Relaxed structures: Fm-3m RbI(100) on Fd-3m Si(110)

3 cells of RbI(100) on 4 of Si(110), with [001] along [1-10]; the film is strained by +5.0% and −1.0% in the plane and −0.1% along its normal. The learned potential PET-MAD placed the film on the substrate, for up to three pairs of terminations. DFT then relaxed up to 6 Å on each side of the interface, with the rest of the substrate held and the rest of the film rigid, and the same atoms of each slab alone.

The interface (8 H, 15 I, 15 Rb and 96 Si atoms), relaxed in r2SCAN+rVV10:
134
Lattice="-7.6806 0 0 -3.8403 -10.862 0 0 0 53.76" pbc="T T F"
H -7.673 -8.639 6.592
H -3.832 -8.639 6.592
H -9.589 -6.282 6.592
H -5.749 -6.282 6.592
H -7.673 -3.208 6.592
H -3.832 -3.208 6.592
H -5.749 -0.851 6.592
H -1.909 -0.851 6.592
Si -9.593 -10.842 7.808
Si -5.753 -10.842 7.808
Si -7.672 -9.507 7.809
Si -3.832 -9.507 7.809
Si -5.753 -5.411 7.808
Si -1.913 -5.411 7.808
Si -7.672 -4.076 7.809
Si -3.832 -4.076 7.809
Si -7.675 -8.139 9.708
Si -3.834 -8.139 9.708
Si -9.594 -6.785 9.707
Si -5.754 -6.785 9.707
Si -7.675 -2.708 9.708
Si -3.835 -2.708 9.708
Si -5.754 -1.354 9.707
Si -1.913 -1.354 9.707
Si -9.598 -10.858 11.622
Si -5.758 -10.858 11.622
Si -7.677 -9.503 11.621
Si -3.836 -9.503 11.621
Si -9.598 -5.427 11.622
Si -5.758 -5.427 11.622
Si -7.677 -4.072 11.621
Si -3.836 -4.072 11.621
Si -7.681 -8.146 13.535
Si -3.84 -8.146 13.535
Si -9.601 -6.789 13.535
Si -5.76 -6.789 13.535
Si -7.681 -2.716 13.535
Si -3.84 -2.716 13.535
Si -5.76 -1.358 13.535
Si -1.92 -1.358 13.535
Si -7.681 -9.504 15.455
Si -3.84 -9.504 15.455
Si -5.76 -5.431 15.455
Si -1.92 -5.431 15.455
Si -7.681 -4.073 15.455
Si -3.84 -4.073 15.455
Si -5.76 0 15.455
Si -1.92 0 15.455
Si -7.681 -8.146 17.376
Si -3.84 -8.146 17.376
Si -9.601 -6.789 17.376
Si -5.76 -6.789 17.376
Si -7.681 -2.716 17.376
Si -3.84 -2.716 17.376
Si -5.76 -1.358 17.376
Si -1.92 -1.358 17.376
Si -7.681 -9.504 19.296
Si -3.84 -9.504 19.296
Si -5.76 -5.431 19.296
Si -1.92 -5.431 19.296
Si -7.681 -4.073 19.296
Si -3.84 -4.073 19.296
Si -5.76 0 19.296
Si -1.92 0 19.296
Si -7.681 -8.146 21.216
Si -3.84 -8.146 21.216
Si -9.601 -6.789 21.216
Si -5.76 -6.789 21.216
Si -7.681 -2.716 21.216
Si -3.84 -2.716 21.216
Si -5.76 -1.358 21.216
Si -1.92 -1.358 21.216
Si -7.681 -9.504 23.136
Si -3.84 -9.504 23.136
Si -5.76 -5.431 23.136
Si -1.92 -5.431 23.136
Si -7.681 -4.073 23.136
Si -3.84 -4.073 23.136
Si -5.76 0 23.136
Si -1.92 0 23.136
Si -7.683 -2.704 25.047
Si -7.688 -8.178 25.087
Si -3.845 -8.176 25.074
Si -9.609 -6.811 25.05
Si -5.764 -6.811 25.059
Si -3.844 -2.696 25.061
Si -5.767 -1.337 25.077
Si -1.92 -1.336 25.079
Si -7.692 -9.535 27.016
Si -3.84 -9.511 27.016
Si -5.767 -5.4 26.983
Si -1.928 -5.406 26.973
Si -7.694 -4.08 26.958
Si -3.848 -4.072 27.014
Si -5.764 -0.034 27.04
Si -1.931 -0.02 27.034
Si -9.586 -7.216 28.4
Si -5.734 -7.208 28.415
Si -3.884 -2.241 28.444
Si -7.743 -2.535 28.693
Si -7.659 -8.34 29.077
Si -3.817 -8.348 29.098
Si -5.837 -1.19 29.112
Si -1.94 -1.163 29.112
I -7.827 -4.013 30.894
Rb -4.274 -10.5 32.113
Rb -4.157 -3.37 32.09
Rb -8.201 -7.329 32.494
I -4.36 -6.878 32.628
I -8.128 -10.796 32.742
I -4.311 -10.757 36.049
I -4.26 -3.495 36.021
I -8.158 -7.056 36.133
Rb -8.15 -10.726 36.209
Rb -4.316 -7.127 36.161
Rb -8.099 -3.465 36.172
I -8.138 -10.735 39.774
Rb -4.298 -10.735 39.774
Rb -8.138 -7.115 39.774
I -4.298 -7.115 39.774
I -8.138 -3.494 39.774
Rb -4.298 -3.494 39.774
Rb -8.126 -10.727 43.434
I -4.305 -10.734 43.428
I -8.145 -7.113 43.428
Rb -4.286 -7.106 43.434
Rb -8.126 -3.486 43.434
I -4.305 -3.493 43.428
I -8.139 -10.735 47.095
Rb -4.297 -10.734 47.066
Rb -8.137 -7.114 47.066
I -4.299 -7.114 47.095
I -8.139 -3.494 47.095
Rb -4.297 -3.493 47.066

The strained slab of Fm-3m RbI(100) alone (15 I and 15 Rb atoms), relaxed in r2SCAN+rVV10:
30
Lattice="-7.6806 0 0 -3.8403 -10.862 0 0 0 28" pbc="T T F"
I -8.162 -10.756 6.671
Rb -4.32 -10.757 6.718
Rb -8.163 -7.139 6.732
I -4.329 -7.136 6.682
I -8.157 -3.513 6.673
Rb -4.305 -3.519 6.717
Rb -8.158 -10.766 10.343
Rb -4.317 -7.146 10.347
Rb -8.149 -3.528 10.334
I -4.314 -3.523 10.348
I -4.317 -10.765 10.353
I -8.158 -7.146 10.359
I -8.154 -10.773 14.008
Rb -4.314 -10.773 14.008
Rb -8.154 -7.152 14.008
I -4.314 -7.152 14.008
I -8.154 -3.532 14.008
Rb -4.314 -3.532 14.008
Rb -8.143 -10.765 17.668
I -4.322 -10.771 17.662
I -8.162 -7.151 17.662
Rb -4.303 -7.144 17.668
Rb -8.143 -3.523 17.668
I -4.322 -3.53 17.662
I -8.155 -10.772 21.328
Rb -4.313 -10.772 21.299
Rb -8.154 -7.151 21.299
I -4.315 -7.152 21.328
I -8.155 -3.531 21.328
Rb -4.313 -3.53 21.299
